Relaxed crystal structures

GeNb3S6 (P63/mcm), relaxed in PBE:
{"group": "P6_3/mcm", "cell": {"a": 5.815, "c": 13.703}, "sites": [["Ge", "2b", 0, 0, 0], ["Nb", "2a", 0, 0, 0.25], ["Nb", "4c", "1/3", "2/3", 0.25], ["S", "12k", 0.3341, 0, 0.1359]]}

Fe2NbAl (Fm-3m), relaxed in PBE:
{"group": "Fm-3m", "cell": {"a": 5.913}, "sites": [["Nb", "4a", 0, 0, 0], ["Al", "4b", 0.5, 0.5, 0.5], ["Fe", "8c", 0.25, 0.25, 0.25]]}

Ru2NbAl (Fm-3m), relaxed in PBE:
{"group": "Fm-3m", "cell": {"a": 6.185}, "sites": [["Nb", "4a", 0, 0, 0], ["Al", "4b", 0.5, 0.5, 0.5], ["Ru", "8c", 0.25, 0.25, 0.25]]}

Ru2NbGa (Fm-3m), relaxed in PBE:
{"group": "Fm-3m", "cell": {"a": 6.195}, "sites": [["Nb", "4a", 0, 0, 0], ["Ga", "4b", 0.5, 0.5, 0.5], ["Ru", "8c", 0.25, 0.25, 0.25]]}

LiNbRh2 (Fm-3m), relaxed in PBE:
{"group": "Fm-3m", "cell": {"a": 6.132}, "sites": [["Nb", "4a", 0, 0, 0], ["Li", "4b", 0.5, 0.5, 0.5], ["Rh", "8c", 0.25, 0.25, 0.25]]}

Fe2NbGa (Fm-3m), relaxed in PBE:
{"group": "Fm-3m", "cell": {"a": 5.915}, "sites": [["Nb", "4a", 0, 0, 0], ["Ga", "4b", 0.5, 0.5, 0.5], ["Fe", "8c", 0.25, 0.25, 0.25]]}

Nb3Sb2Te5 (I-43m), relaxed in PBE:
{"group": "I-43m", "cell": {"a": 9.909}, "sites": [["Nb", "12e", 0.343, 0, 0], ["Te", "12d", 0.25, 0.5, 0], ["Sb", "8c", 0.1661, 0.1661, 0.1661], ["Te", "8c", 0.8372, 0.8372, 0.8372]]}

ScNbRu2 (Fm-3m), relaxed in PBE:
{"group": "Fm-3m", "cell": {"a": 6.364}, "sites": [["Nb", "4a", 0, 0, 0], ["Sc", "4b", 0.5, 0.5, 0.5], ["Ru", "8c", 0.25, 0.25, 0.25]]}
